Relaxed point defects in MgPt2 (I41/amd)

Each is one defect in a periodic cell, named by the atoms that it adds and removes. Nearby atoms may have rearranged, and its site needn't be the most stable one. Unless it was free, the lattice is the bulk crystal's, which may come from another functional.

One interstitial C atom (CMg20Pt40), relaxed in r2SCAN with the lattice free:
61
Lattice="7.8571 3.9285 0 -5.8928 1.9643 -12.0766 -23.5713 7.8571 -24.1533" pbc="T T T"
Pt -19.572 12.765 -33.148
Mg -19.61 10.762 -31.267
Pt -25.525 8.83 -31.145
Pt -23.569 8.841 -29.187
Mg -21.607 10.79 -29.062
Mg -17.669 10.798 -29.066
Pt -21.604 8.839 -27.21
Pt -17.679 8.842 -27.21
Pt -19.643 10.803 -27.129
Pt -15.713 10.805 -27.127
Mg -17.685 6.868 -25.272
Mg -17.692 10.806 -25.277
Mg -13.735 10.803 -25.277
Pt -15.714 8.833 -25.153
Pt -19.642 8.84 -25.146
Pt -19.642 6.867 -23.176
Pt -15.724 6.866 -23.194
Pt -15.713 10.805 -23.244
Mg -17.72 8.809 -23.071
Mg -13.715 8.805 -23.074
Pt -15.717 8.771 -21.19
Pt -11.771 8.837 -21.175
Pt -7.87 8.843 -21.175
Pt -17.68 6.862 -21.087
Pt -13.749 6.876 -21.096
Mg -13.78 4.954 -19.19
Mg -9.82 8.84 -19.212
Pt -15.723 6.876 -19.086
Pt -11.775 6.876 -19.086
Pt -7.866 6.887 -19.068
Pt -13.749 6.876 -17.116
Pt -9.822 6.876 -17.11
Pt -5.899 6.877 -17.108
Mg -11.783 4.926 -16.985
Mg -7.864 8.847 -16.99
Pt -13.748 4.913 -15.052
Pt -7.857 6.879 -15.139
Pt -3.928 6.876 -15.135
Pt -9.824 4.911 -15.046
Pt -5.889 4.913 -15.046
Mg -7.856 4.912 -13.208
Mg -3.92 4.92 -13.195
Pt -5.891 2.955 -13.077
Pt -5.892 6.877 -13.075
Pt -1.963 6.875 -13.075
Pt -5.881 4.921 -11.117
Pt -1.963 4.921 -11.099
Mg -7.89 2.983 -10.997
Mg -3.885 2.979 -10.995
Mg -3.928 6.876 -10.974
Pt -1.963 2.948 -9.089
Pt -5.888 3.017 -9.114
C 1.965 4.912 -9.054
Pt -3.924 4.926 -9.011
Pt -0.068 4.915 -8.995
Mg -0.034 2.914 -7.112
Mg -3.892 2.981 -7.112
Pt 1.965 4.912 -6.941
Pt 3.937 4.911 -5.032
Mg -1.963 2.948 -4.901
Pt -1.962 0.98 -3.062
